Relaxed point defects in Ca5Ge2N6 (C2/c)

Each is one defect in a periodic cell, named by the atoms that it adds and removes. Nearby atoms may have rearranged, and its site needn't be the most stable one. Unless it was free, the lattice is the bulk crystal's, which may come from another functional.

N in place of one Ca atom (Ca29Ge12N37, charge -1), loosely relaxed in r2SCAN+rVV10:
78
Lattice="10.1242 0 0.119 5.0621 8.9898 0.0595 -2.3422 0 12.7219" pbc="T T T"
Ca 10.765 7.473 0.167
Ca 4.762 8.354 0.287
N 7.535 0.345 0.894
N 2.992 3.548 0.886
Ge 7.486 2.25 0.997
N 7.926 6.255 0.97
Ge 12.839 5.5 1.052
Ge 7.734 8.227 1.132
N 10.204 1.938 1.239
N 4.3 6.116 1.59
N 9.292 2.71 1.684
N 9.348 8.846 1.738
N 6.218 2.968 2.09
N 11.337 5.853 2.107
N 6.336 8.608 2.27
Ca 11.298 3.501 2.694
Ca 6.088 0.595 2.845
Ca 6.201 6.375 2.78
Ca 4.355 3.81 3.057
Ca 9.517 6.682 3.215
Ca 9.77 0.549 3.629
Ca 2.921 0.551 3.64
Ca 13.025 6.621 3.717
Ca 7.907 3.487 3.763
N 2.785 2.83 4.397
N 7.858 5.737 4.562
N 12.852 8.865 4.552
N 9.799 2.762 4.731
N 4.703 5.734 4.732
N 9.745 8.698 4.834
Ge 1.286 2.282 5.323
Ge 6.305 5.191 5.439
N 1.205 0.302 5.515
Ge 11.381 8.21 5.484
N 6.363 3.238 5.653
N 11.502 6.261 5.689
Ca 3.152 4.496 6.307
Ca 8.227 7.437 6.396
Ca 8.257 1.414 6.502
Ca 4.657 1.526 6.476
Ca 9.697 4.528 6.5
Ca 4.65 7.425 6.595
N 1.432 2.737 7.176
N 6.432 5.695 7.298
N 11.568 8.718 7.32
Ge 1.437 0.776 7.366
Ge 6.55 3.73 7.502
Ge 11.631 6.756 7.547
N 3.061 0.232 7.996
N 8.199 3.239 8.12
N 3.111 6.229 8.122
N -0.045 0.191 8.333
N 5.084 3.072 8.432
N 10.093 6.177 8.412
Ca -0.107 2.474 9.164
Ca 9.958 8.444 9.182
Ca 4.879 5.311 9.272
Ca 3.278 2.275 9.616
Ca 8.42 5.238 9.684
Ca 3.395 8.245 9.795
Ca 6.738 8.337 9.99
Ca 6.803 2.334 10.111
Ca 1.601 5.607 10.138
N 6.514 0.054 10.785
N 1.541 3.252 10.789
N 6.633 6.088 10.815
N 3.416 0.241 11.088
N 8.575 3.207 11.174
N 3.568 6.161 11.164
Ge 5.064 0.696 11.734
Ge 0.022 3.728 11.801
Ge 5.188 6.647 11.849
N 5.102 2.711 11.894
N 9.96 5.683 11.956
N 5.162 8.585 11.976
Ca 1.758 1.474 12.601
Ca 7.127 4.493 12.624
Ca 3.168 4.463 12.761

N in place of one Ca atom (Ca29Ge12N37, charge -3), loosely relaxed in r2SCAN+rVV10:
78
Lattice="10.1242 0 0.119 5.0621 8.9898 0.0595 -2.3422 0 12.7219" pbc="T T T"
Ca 4.428 1.627 0.102
Ca 10.898 7.427 0.174
Ca 10.81 1.465 0.266
Ca 6.032 4.537 0.447
N 7.661 0.151 0.894
N 2.518 3.25 0.876
N 7.506 6.411 0.993
Ge 7.619 8.335 1.132
Ge 7.628 2.074 1.225
Ge 12.828 5.197 1.215
N 9.301 8.738 1.702
N 4.338 5.653 1.82
N 9.244 2.566 1.975
N 6.082 2.602 2.086
N 8.949 4.046 2.109
N 11.384 5.952 2.09
N 6.206 8.972 2.155
Ca 6.093 0.268 2.848
Ca 9.189 6.211 2.83
Ca 11.098 3.613 2.936
Ca 5.954 6.76 3.035
Ca 4.631 3.738 3.508
Ca 2.948 0.616 3.666
Ca 9.625 0.791 3.696
Ca 12.862 6.437 3.876
Ca 7.832 3.389 3.992
N 2.802 2.878 4.513
N 7.653 5.865 4.548
N 12.838 8.679 4.571
N 9.877 2.894 4.888
N 9.779 8.853 4.922
N 4.603 6.042 4.99
N 1.257 0.315 5.522
Ge 1.316 2.304 5.469
Ge 6.207 5.436 5.614
Ge 11.358 8.209 5.585
N 5.97 3.487 5.656
N 11.291 6.225 5.765
Ca 8.344 7.418 6.334
Ca 3.347 4.441 6.46
Ca 4.148 7.984 6.454
Ca 4.727 1.5 6.56
Ca 9.634 4.411 6.647
N 1.538 2.628 7.35
Ge 1.485 0.632 7.406
N 6.7 5.644 7.449
Ge 6.561 3.679 7.469
N 11.556 8.55 7.464
Ge 11.563 6.616 7.601
N 3.129 0.134 8.051
N 3.085 6.14 8.141
N 8.129 3.186 8.212
N 0.07 0.03 8.445
N 5.048 3.163 8.475
N 10.128 6.021 8.607
Ca -0.195 2.318 9.111
Ca 4.974 5.482 9.2
Ca 9.97 8.319 9.301
Ca 3.21 2.224 9.487
Ca 8.255 5.224 9.557
Ca 3.278 8.196 9.594
Ca 6.749 2.342 10.033
Ca 1.725 5.301 10.074
Ca 6.741 8.458 10.157
N 1.49 3.041 10.79
N 6.618 0.102 10.863
N 6.636 6.218 10.969
N 3.519 0.259 11.135
N 8.532 3.192 11.207
N 3.516 6.166 11.182
Ge 0.04 3.709 11.741
Ge 5.151 0.733 11.802
Ge 5.092 6.794 11.845
N 5.009 8.746 11.981
N 5.246 2.667 12.115
N 10.324 5.669 12.079
Ca 7.011 4.423 12.639
Ca 1.979 7.452 12.723

N in place of one Ca atom (Ca29Ge12N37, charge -5), loosely relaxed in r2SCAN+rVV10:
78
Lattice="10.1242 0 0.119 5.0621 8.9898 0.0595 -2.3422 0 12.7219" pbc="T T T"
Ca 4.403 1.539 0.136
Ca 9.525 4.512 0.161
Ca 10.867 7.463 0.165
Ca 0.968 1.607 0.325
N 7.595 0.284 0.898
Ge 12.719 5.039 0.887
N 7.754 6.246 0.891
Ge 7.748 8.182 1.139
Ge 7.78 2.215 1.19
N 2.58 3.17 1.215
N 4.209 5.721 1.517
N 9.339 8.704 1.878
N 9.363 2.703 1.969
N 11.244 5.787 1.995
N 6.252 2.819 2.08
N 6.229 8.722 2.074
Ca 6.055 6.425 2.685
Ca 6.083 0.595 2.876
Ca 4.308 3.697 2.958
Ca 11.148 3.682 3.029
Ca 9.563 6.671 3.359
Ca 9.681 0.719 3.511
Ca 12.97 6.639 3.504
Ca 2.849 0.447 3.662
Ca 7.896 3.45 3.893
N 2.768 2.739 4.36
N 7.685 5.792 4.389
N 12.855 8.904 4.505
N 4.58 5.779 4.588
N 9.738 8.724 4.907
N 9.743 2.792 5.067
Ge 1.299 2.196 5.328
Ge 6.171 5.219 5.315
N 1.138 0.23 5.415
Ge 11.414 8.289 5.498
N 6.09 3.283 5.574
N 11.536 6.331 5.578
Ca 3.204 4.509 6.211
Ca 4.336 1.585 6.424
Ca 4.504 7.464 6.379
Ca 8.285 7.139 6.562
Ca 8.299 1.41 6.694
N 1.859 2.501 7.066
N 6.233 5.702 7.153
Ge 1.393 0.618 7.311
Ca 9.99 4.044 7.322
Ge 6.353 3.725 7.431
N 11.712 8.696 7.353
Ge 11.538 6.733 7.477
N 2.978 0.029 7.989
N 7.935 3.221 8.147
N 2.997 6.142 8.056
N -0.111 0.025 8.168
N 9.92 6.386 8.278
N 4.864 3.163 8.419
Ca 4.893 5.463 9.166
Ca 9.928 8.597 9.18
Ca 2.75 2.529 9.314
N 0.517 3.732 9.27
Ca 3.246 8.315 9.522
Ca 8.627 5.175 9.883
Ca 6.733 8.462 10.034
Ca 6.824 2.474 10.116
Ca 1.634 5.539 10.094
N 6.547 0.175 10.786
N 6.675 6.154 10.812
Ge 0.247 3.285 10.968
N 3.465 0.316 11.106
N 3.567 6.348 11.092
N 8.578 3.169 11.463
N 2.02 3.317 11.473
Ge 5.093 0.839 11.755
Ge 5.206 6.766 11.771
N 10.124 5.941 11.953
N 5.303 8.722 12.034
N 5.356 2.75 12.092
Ca 3.548 4.435 12.727
Ca 11.982 7.534 12.771

N in place of one Ca atom (Ca29Ge12N37, charge +2, atomic moments summing to 0.7 μB), loosely relaxed in r2SCAN+rVV10:
78
Lattice="10.1242 0 0.119 5.0621 8.9898 0.0595 -2.3422 0 12.7219" pbc="T T T"
Ca 4.4 1.565 0.137
Ca 10.918 1.465 0.211
Ca 10.77 7.433 0.21
N 2.554 3.239 0.816
N 7.695 6.256 0.93
N 7.714 0.282 1.009
Ge 7.681 2.264 1.067
Ge 12.712 5.204 1.081
Ge 7.681 8.213 1.128
N 9.31 2.797 1.701
N 4.216 5.715 1.657
N 9.291 8.752 1.816
N 6.188 2.83 2.01
N 11.235 5.795 2.046
N 6.172 8.765 2.063
Ca 11.155 3.521 2.835
Ca 6.079 6.485 2.825
Ca 6.043 0.586 2.874
Ca 9.388 0.709 3.032
Ca 4.429 3.709 3.147
Ca 9.543 6.738 3.347
Ca 7.958 3.678 3.6
Ca 2.768 0.465 3.706
Ca 12.951 6.501 3.682
N 2.744 2.758 4.327
N 7.775 5.903 4.529
N 12.847 8.756 4.482
N 9.742 2.869 4.741
N 4.756 5.679 4.83
N 9.698 8.742 4.914
Ge 1.224 2.329 5.294
Ge 6.398 5.173 5.522
Ge 11.353 8.222 5.492
N 6.538 3.189 5.679
N 11.531 6.284 5.697
N 1.025 0.416 5.794
Ca 8.286 1.475 6.043
Ca 4.39 7.6 6.176
Ca 3.137 4.556 6.261
Ca 4.616 1.555 6.507
Ca 8.101 7.505 6.542
Ca 9.798 4.565 6.615
N 1.586 2.989 7.076
N 11.633 8.764 7.319
N 6.909 5.43 7.408
Ge 1.412 1.19 7.521
Ge 6.695 3.547 7.533
Ge 11.697 6.823 7.557
N 3.264 6.341 8.032
N 8.584 2.813 8.056
N 2.895 0.356 8.194
N 5.256 3.019 8.516
N 10.191 6.244 8.475
N -0.264 0.931 8.559
N 8.787 1.688 8.752
Ca 5.059 5.398 9.178
Ca 9.964 8.476 9.255
Ca 3.316 8.29 9.693
Ca 3.468 2.271 9.822
Ca 8.512 5.351 9.798
Ca 1.762 5.343 9.905
Ca 6.844 2.295 10.165
Ca 6.687 8.631 10.204
N 6.602 0.073 10.911
N 6.669 6.263 10.854
N 1.794 3.198 10.986
N 3.542 6.179 11.096
N 3.504 0.176 11.218
N 8.566 3.311 11.252
Ge 0.171 3.648 11.649
Ge 5.139 6.731 11.792
Ge 5.138 0.656 11.866
N 5.131 2.646 11.925
N 10.167 5.629 11.933
N 5.064 8.691 12.01
Ca 2.056 7.505 12.715
Ca 3.422 4.43 12.766
Ca 7.049 4.572 12.819

N in place of one Ca atom (Ca29Ge12N37, charge -2, atomic moments summing to 0.7 μB), loosely relaxed in r2SCAN+rVV10:
78
Lattice="10.1242 0 0.119 5.0621 8.9898 0.0595 -2.3422 0 12.7219" pbc="T T T"
Ca 4.355 1.588 0.054
Ca 10.825 1.449 0.235
Ca 10.896 7.445 0.18
Ca 5.982 4.533 0.404
N 7.661 0.168 0.905
N 2.523 3.244 0.863
N 7.558 6.372 0.991
Ge 7.634 8.309 1.147
Ge 7.611 2.069 1.225
Ge 12.825 5.194 1.201
N 9.309 8.726 1.731
N 4.327 5.656 1.809
N 9.273 2.625 1.974
N 9.013 3.982 2.145
N 11.365 5.922 2.077
N 6.198 8.943 2.141
N 6.145 2.649 2.152
Ca 6.081 0.312 2.876
Ca 9.251 6.289 2.912
Ca 11.184 3.596 2.96
Ca 5.969 6.722 3.017
Ca 4.622 3.746 3.516
Ca 2.938 0.595 3.684
Ca 9.641 0.757 3.716
Ca 12.871 6.452 3.857
Ca 7.791 3.4 4.08
N 2.798 2.86 4.515
N 7.661 5.829 4.543
N 12.833 8.688 4.563
N 9.871 2.889 4.854
N 9.77 8.817 4.917
N 4.601 6.041 4.972
N 1.23 0.314 5.516
Ge 1.304 2.295 5.468
Ge 6.198 5.445 5.617
Ge 11.36 8.198 5.579
N 5.958 3.491 5.662
N 11.291 6.218 5.748
Ca 8.357 7.389 6.367
Ca 3.343 4.433 6.458
Ca 4.142 7.976 6.456
Ca 4.736 1.481 6.556
Ca 9.666 4.386 6.664
N 1.509 2.626 7.342
Ge 1.473 0.624 7.4
N 6.685 5.652 7.446
Ge 6.553 3.683 7.472
N 11.552 8.546 7.457
Ge 11.56 6.612 7.589
N 3.123 0.135 8.043
N 3.078 6.136 8.136
N 8.123 3.189 8.209
N 0.067 0.021 8.448
N 5.037 3.165 8.471
N 10.12 6.03 8.59
Ca -0.208 2.309 9.109
Ca 4.964 5.488 9.196
Ca 9.972 8.33 9.3
Ca 3.186 2.23 9.454
Ca 8.251 5.232 9.537
Ca 3.258 8.197 9.566
Ca 6.74 2.355 10.029
Ca 1.72 5.311 10.065
Ca 6.753 8.446 10.138
N 1.479 3.048 10.783
N 6.626 0.117 10.875
N 6.634 6.214 10.958
N 3.519 0.29 11.141
N 8.506 3.216 11.22
N 3.511 6.187 11.191
Ge 0.028 3.72 11.73
Ge 5.156 0.749 11.801
Ge 5.098 6.799 11.843
N 5.052 8.754 12.002
N 5.285 2.692 12.147
N 10.314 5.677 12.072
Ca 7.021 4.496 12.62
Ca 1.965 7.458 12.72

N in place of one Ca atom (Ca29Ge12N37, charge -4, atomic moments summing to 0.7 μB), loosely relaxed in r2SCAN+rVV10:
78
Lattice="10.1242 0 0.119 5.0621 8.9898 0.0595 -2.3422 0 12.7219" pbc="T T T"
Ca 4.372 1.548 0.055
Ca 9.424 4.514 0.145
Ca 10.842 7.456 0.157
Ca 0.897 1.591 0.261
N 7.589 0.262 0.891
N 7.708 6.267 0.863
N 2.578 3.201 1.03
Ge 12.712 5.11 0.975
Ge 7.733 8.202 1.12
Ge 7.76 2.203 1.184
N 4.211 5.763 1.522
N 9.341 8.708 1.834
N 9.341 2.696 1.965
N 11.258 5.814 2.019
N 6.239 2.822 2.07
N 6.211 8.735 2.052
Ca 6.076 6.439 2.703
Ca 6.075 0.594 2.861
Ca 4.337 3.713 2.965
Ca 11.14 3.657 2.982
Ca 9.588 6.681 3.405
Ca 9.69 0.734 3.513
Ca 12.982 6.663 3.553
Ca 2.854 0.442 3.654
Ca 7.91 3.455 3.894
N 2.75 2.755 4.29
N 7.696 5.799 4.39
N 12.866 8.927 4.519
N 4.602 5.76 4.589
N 9.751 8.74 4.882
N 9.76 2.828 5.092
Ge 1.317 2.215 5.315
Ge 6.196 5.209 5.325
N 1.153 0.252 5.391
Ge 11.418 8.309 5.497
N 6.127 3.273 5.595
N 11.515 6.354 5.555
Ca 3.238 4.485 6.196
Ca 4.543 7.46 6.376
Ca 4.384 1.548 6.453
Ca 8.337 7.074 6.57
Ca 8.288 1.42 6.657
N 1.918 2.491 7.059
N 6.264 5.695 7.165
Ge 1.425 0.597 7.281
Ge 6.391 3.727 7.449
Ge 11.547 6.716 7.449
N 11.678 8.694 7.364
Ca 10.085 3.926 7.47
N 3.011 6.128 8.017
N 8.061 8.98 8.034
N -0.099 0.037 8.132
N 7.977 3.223 8.176
N 9.975 6.293 8.319
N 4.904 3.148 8.434
Ca 4.885 5.452 9.165
Ca 9.927 8.538 9.194
Ca 2.814 2.451 9.335
N 0.571 3.588 9.506
Ca 3.237 8.337 9.477
Ca 8.529 5.155 9.855
Ca 1.644 5.561 10.045
Ca 6.697 8.474 10.005
Ca 6.802 2.449 10.111
N 6.536 0.145 10.803
N 6.653 6.186 10.801
N 3.446 0.303 11.093
N 3.544 6.378 11.071
Ge 0.134 3.597 11.331
N 2.017 3.397 11.375
N 8.451 3.22 11.487
Ge 5.18 6.804 11.747
Ge 5.075 0.821 11.756
N 10.074 5.705 11.916
N 5.267 8.755 12.017
N 5.304 2.731 12.085
Ca 3.55 4.464 12.724
Ca 1.955 7.586 12.669

N in place of one Ca atom (Ca29Ge12N37, charge -6, atomic moments summing to 0.6 μB), loosely relaxed in r2SCAN+rVV10:
78
Lattice="10.1242 0 0.119 5.0621 8.9898 0.0595 -2.3422 0 12.7219" pbc="T T T"
Ca 4.353 1.614 0.077
Ca 9.541 4.514 0.162
Ca 10.85 7.507 0.171
Ca 1.005 1.636 0.272
Ge 12.733 5.05 0.837
N 7.601 0.303 0.907
N 7.768 6.244 0.929
Ge 7.787 2.228 1.198
N 2.602 3.195 1.222
Ge 7.746 8.19 1.156
N 4.21 5.739 1.516
N 9.336 8.74 1.879
N 9.373 2.709 1.975
N 11.233 5.788 1.983
N 6.267 2.834 2.102
N 6.229 8.731 2.093
Ca 6.046 6.428 2.686
Ca 6.08 0.608 2.878
Ca 4.304 3.705 2.943
Ca 11.165 3.684 3.013
Ca 9.532 6.668 3.309
Ca 9.671 0.724 3.495
Ca 12.956 6.625 3.487
Ca 2.852 0.446 3.67
Ca 7.904 3.457 3.894
N 2.772 2.731 4.355
N 7.681 5.788 4.392
N 12.852 8.886 4.509
N 4.571 5.77 4.581
N 9.739 8.704 4.912
N 9.741 2.778 5.066
Ge 1.301 2.188 5.321
Ge 6.161 5.211 5.306
N 1.14 0.22 5.415
Ge 11.413 8.258 5.505
N 6.085 3.276 5.565
N 11.561 6.31 5.598
Ca 3.199 4.498 6.222
Ca 4.34 1.565 6.439
Ca 4.483 7.45 6.369
Ca 8.268 7.133 6.573
Ca 8.299 1.39 6.698
N 1.872 2.483 7.054
N 6.219 5.695 7.141
Ge 1.384 0.609 7.314
Ca 9.973 4.056 7.308
Ge 6.356 3.72 7.423
N 11.706 8.678 7.362
Ge 11.53 6.71 7.506
N 2.965 0.02 8.004
N -0.138 0.01 8.14
N 7.934 3.198 8.128
N 2.993 6.127 8.077
N 9.888 6.382 8.256
N 4.864 3.172 8.404
N 0.518 3.731 9.228
Ca 4.903 5.471 9.181
Ca 9.907 8.561 9.214
Ca 2.774 2.533 9.315
Ca 3.224 8.291 9.517
Ca 8.714 5.161 9.996
Ca 6.826 2.501 10.121
Ca 6.684 8.523 10.066
Ca 1.641 5.444 10.194
N 6.547 0.204 10.785
Ge 0.263 2.925 10.81
N 6.693 6.175 10.825
N 3.459 0.35 11.105
N 3.585 6.357 11.1
N 8.567 3.243 11.449
N 2.06 3.438 11.436
Ge 5.091 0.858 11.759
Ge 5.22 6.76 11.792
N 10.141 6.082 11.982
N 5.362 2.76 12.104
N 5.285 8.689 12.064
Ca 3.569 4.443 12.738
Ca 11.973 7.557 12.767

N in place of one Ge atom (Ca30Ge11N37, charge +1), loosely relaxed in r2SCAN+rVV10:
78
Lattice="10.1242 0 0.119 5.0621 8.9898 0.0595 -2.3422 0 12.7219" pbc="T T T"
Ca 5.811 4.472 0.121
Ca 10.791 7.45 0.159
Ca 10.843 1.449 0.252
N 7.63 0.264 0.899
N 2.665 3.296 0.915
N 7.739 6.291 0.913
Ge 7.706 2.207 1.128
Ge 12.776 5.288 1.147
Ge 7.717 8.249 1.122
N 4.295 5.767 1.676
N 9.32 2.731 1.832
N 9.325 8.795 1.791
N 6.228 2.841 2.088
N 11.306 5.869 2.12
N 6.216 8.787 2.059
Ca 6.112 0.552 2.842
Ca 11.128 3.611 2.815
Ca 6.153 6.486 2.837
Ca 4.373 3.705 3.111
Ca 9.538 6.74 3.304
Ca 9.785 0.659 3.623
Ca 2.797 0.585 3.729
Ca 13.019 6.623 3.736
Ca 7.942 3.386 3.789
N 7.866 5.669 4.515
N 2.385 2.872 4.604
N 12.896 8.884 4.607
N 4.676 5.614 4.708
N 9.748 8.793 4.847
N 10.157 2.803 4.926
N 1.255 2.823 5.345
Ge 6.31 5.135 5.409
Ge 11.381 8.269 5.509
N 6.302 8.854 5.483
N 6.378 3.196 5.665
N 11.438 6.303 5.66
Ca 3.187 4.503 6.372
Ca 4.637 7.412 6.45
Ca 8.129 7.457 6.367
Ca 8.283 1.359 6.627
Ca 4.676 1.512 6.569
Ca 9.593 4.611 6.558
N 1.377 2.79 6.723
Ge 1.391 0.727 7.055
N 6.463 5.672 7.257
N 11.559 8.711 7.382
Ge 6.557 3.734 7.502
Ge 11.592 6.745 7.529
N 2.974 0.397 7.982
N -0.112 0.307 8.141
N 3.08 6.197 8.092
N 8.193 3.248 8.167
N 5.077 3.128 8.451
N 10.093 6.15 8.453
Ca -0.087 2.47 9.115
Ca 4.923 5.401 9.226
Ca 9.907 8.437 9.208
Ca 3.296 8.265 9.561
Ca 3.388 2.268 9.733
Ca 8.406 5.251 9.747
Ca 6.698 8.499 9.952
Ca 6.78 2.391 10.089
Ca 1.673 5.499 10.06
N 6.583 0.113 10.818
N 1.573 3.191 10.782
N 6.633 6.201 10.826
N 3.478 0.222 11.092
N 8.587 3.177 11.237
N 3.524 6.247 11.154
Ge 5.112 0.714 11.78
Ge 0.08 3.728 11.76
Ge 5.155 6.787 11.785
N 5.163 2.693 11.987
N 10.164 5.691 12.021
N 5.17 8.743 11.976
Ca 1.989 1.502 12.708
Ca 6.995 4.506 12.758
Ca 2.031 7.573 12.753

N in place of one Ge atom (Ca30Ge11N37, charge -1), loosely relaxed in r2SCAN+rVV10:
78
Lattice="10.1242 0 0.119 5.0621 8.9898 0.0595 -2.3422 0 12.7219" pbc="T T T"
Ca 10.769 7.495 0.158
Ca 10.808 1.498 0.311
N 7.617 0.316 0.878
N 7.751 6.315 0.889
N 2.604 3.404 0.96
Ge 7.699 2.246 1.141
Ge 12.775 5.397 1.15
Ge 7.703 8.268 1.121
N 4.302 5.819 1.669
N 9.314 2.805 1.812
N 9.307 8.822 1.789
N 6.188 8.771 2.045
N 6.223 2.866 2.098
N 11.325 6.049 2.114
Ca 11.05 3.831 2.734
Ca 6.108 0.566 2.831
Ca 6.162 6.457 2.811
Ca 4.335 3.71 3.065
Ca 9.521 6.787 3.351
Ca -0.263 0.648 3.618
Ca 2.753 0.609 3.775
Ca 7.955 3.372 3.815
Ca 13.046 6.617 3.797
N 1.242 2.328 4.392
N 2.405 2.995 4.382
N 7.821 5.673 4.466
N 12.902 8.884 4.611
N 4.678 5.58 4.735
N 10.203 2.866 4.825
N 9.763 8.797 4.846
Ge 6.314 5.11 5.415
Ge 11.393 8.272 5.512
N 6.309 8.851 5.611
N 6.412 3.163 5.673
N 11.441 6.325 5.678
Ca 3.054 4.388 6.365
Ca 8.141 7.403 6.42
Ca 4.722 7.363 6.539
Ca 4.712 1.445 6.601
Ca 8.348 1.273 6.679
Ca 9.915 4.38 6.681
Ge 1.44 0.872 7.149
N 6.475 5.628 7.284
N 11.58 8.72 7.396
N 1.535 2.77 7.473
Ge 6.589 3.693 7.497
Ge 11.602 6.757 7.541
N 3.044 0.222 7.979
N 3.079 6.178 8.095
N -0.092 0.212 8.23
N 8.223 3.195 8.175
N 5.103 3.087 8.453
N 10.111 6.156 8.475
Ca -0.097 2.367 9.234
Ca 4.901 5.35 9.219
Ca 9.92 8.439 9.252
Ca 3.145 2.287 9.379
Ca 3.276 8.248 9.576
Ca 8.373 5.242 9.665
Ca 6.719 8.431 9.893
Ca 1.665 5.444 10.024
Ca 6.761 2.406 10.098
N 6.574 0.168 10.841
N 6.6 6.179 10.798
N 1.582 3.216 10.918
N 3.447 0.272 11.086
N 3.499 6.255 11.149
N 8.554 3.243 11.281
Ge 5.072 0.797 11.763
Ge 0.052 3.792 11.801
Ge 5.135 6.802 11.77
N 5.189 2.757 12.013
N 10.182 5.769 12.017
N 5.17 8.758 11.965
Ca 1.964 1.497 12.637
Ca 6.912 4.523 12.694
Ca 2.01 7.617 12.733
Ca 3.39 4.44 12.776

N in place of one Ge atom (Ca30Ge11N37, charge -3), loosely relaxed in r2SCAN+rVV10:
78
Lattice="10.1242 0 0.119 5.0621 8.9898 0.0595 -2.3422 0 12.7219" pbc="T T T"
Ca 5.754 4.45 0.114
Ca 10.833 7.496 0.188
Ca 10.912 1.577 0.392
N 7.583 0.288 0.861
N 2.535 3.356 0.903
N 7.733 6.278 0.881
Ge 7.707 2.231 1.124
Ge 7.706 8.239 1.123
Ge 12.772 5.326 1.184
N 4.305 5.777 1.684
N 9.324 2.78 1.765
N 9.307 8.795 1.791
N 6.157 8.726 1.994
N 6.222 2.841 2.071
N 11.333 6.058 2.114
Ca 6.102 0.565 2.835
Ca 6.145 6.474 2.843
Ca 11.061 3.818 2.889
Ca 4.394 3.683 3.259
Ca 9.55 6.79 3.387
Ca 9.869 0.726 3.693
Ca 2.715 0.659 3.818
Ca 8.019 3.395 3.826
Ca 13.042 6.592 3.802
N 1.233 2.307 4.278
N 2.482 3.004 4.424
N 7.823 5.706 4.479
N 12.902 8.879 4.585
N 4.696 5.642 4.772
N 10.076 2.827 4.867
N 9.774 8.8 4.853
Ge 6.328 5.14 5.433
Ge 11.41 8.292 5.522
N 6.352 3.19 5.637
N 6.332 8.779 5.647
N 11.434 6.335 5.68
Ca 3.016 4.344 6.332
Ca 8.157 7.398 6.422
Ca 4.655 1.481 6.545
Ca 4.701 7.372 6.535
Ca 8.454 1.31 6.594
Ca 9.962 4.322 6.608
Ge 1.459 0.869 7.136
N 6.499 5.606 7.318
N 11.614 8.717 7.402
N 1.569 2.747 7.53
Ge 6.581 3.655 7.475
Ge 11.601 6.75 7.541
N 3.056 0.205 7.98
N 8.217 3.164 8.141
N 3.071 6.17 8.113
N -0.075 0.211 8.239
N 5.108 3.063 8.453
N 10.106 6.17 8.484
Ca -0.089 2.376 9.213
Ca 4.884 5.324 9.213
Ca 9.929 8.452 9.23
Ca 3.147 2.275 9.386
Ca 3.267 8.25 9.538
Ca 8.324 5.227 9.56
Ca 6.724 8.423 9.894
Ca 1.658 5.457 10.04
Ca 6.775 2.382 10.089
N 6.567 0.146 10.826
N 6.589 6.155 10.776
N 1.587 3.218 10.906
N 3.446 0.268 11.076
N 8.557 3.26 11.223
N 3.497 6.261 11.154
Ge 5.073 0.789 11.751
Ge 0.048 3.809 11.77
Ge 5.142 6.789 11.764
N 5.183 2.745 11.987
N 10.199 5.766 12.046
N 5.216 8.74 11.965
Ca 1.978 1.503 12.651
Ca 6.966 4.515 12.707
Ca 2.027 7.624 12.769

N in place of one Ge atom (Ca30Ge11N37, charge -5), loosely relaxed in r2SCAN+rVV10:
78
Lattice="10.1242 0 0.119 5.0621 8.9898 0.0595 -2.3422 0 12.7219" pbc="T T T"
Ca 5.873 4.473 0.091
Ca 9.496 4.586 0.142
Ca 10.897 7.512 0.196
Ca 10.946 1.583 0.427
N 7.642 0.251 0.815
N 2.588 3.273 0.889
N 7.656 6.32 0.915
Ge 7.82 2.194 1.096
Ge 7.756 8.281 1.145
Ge 12.756 5.201 1.238
N 4.289 5.829 1.651
N 9.419 8.73 1.747
N 9.41 2.807 1.776
N 6.295 2.803 1.948
N 11.258 5.819 2.149
N 6.302 8.93 2.108
Ca 6.083 0.641 2.883
Ca 6.052 6.729 2.913
Ca 4.736 3.911 3.156
Ca 11.203 3.496 3.377
Ca 9.533 6.757 3.354
Ca 7.917 3.606 3.677
Ca 2.78 0.676 3.81
Ca 12.988 6.566 3.755
Ca 9.81 0.743 3.896
N 3.257 2.992 4.245
N 7.714 5.87 4.418
N 12.813 8.783 4.543
N 4.683 5.852 4.773
N 9.73 8.72 4.873
N 9.405 2.692 4.95
N 2.231 2.513 5.069
Ge 6.282 5.276 5.446
Ge 11.354 8.199 5.522
N 6.254 3.322 5.604
N 11.409 6.191 5.632
N 6.218 8.804 5.606
Ca 4.35 1.72 6.201
Ca 3.086 4.361 6.189
Ca 8.109 1.5 6.398
Ca 8.083 7.44 6.388
Ca 4.53 7.49 6.529
Ca 10.042 4.053 6.598
Ge 1.359 0.885 7.119
N 6.482 5.659 7.338
N 11.689 8.549 7.367
Ge 6.501 3.704 7.458
Ge 11.551 6.605 7.508
N 1.384 2.697 7.74
N 3.005 0.231 7.91
N 3.022 6.052 8.091
N 8.098 3.157 8.188
N -0.088 0.101 8.296
N 5.023 3.107 8.414
N 10.065 6.171 8.511
Ca 9.923 8.53 9.073
Ca 4.868 5.377 9.19
Ca -0.235 2.241 9.274
Ca 3.072 2.276 9.312
Ca 3.145 8.212 9.377
Ca 8.291 5.22 9.537
Ca 6.724 8.412 9.859
Ca 1.639 5.387 10.004
Ca 6.719 2.452 10.109
N 6.531 0.158 10.728
N 6.59 6.167 10.825
N 1.6 3.2 10.922
N 3.436 0.256 11.06
N 3.49 6.274 11.124
N 8.545 3.272 11.256
Ge 5.068 0.785 11.7
Ge 0.063 3.783 11.769
Ge 5.127 6.823 11.775
N 5.218 2.72 11.982
N 5.197 8.764 12.005
N 10.196 5.739 12.097
Ca 1.943 7.55 12.637
Ca 2.027 1.542 12.676
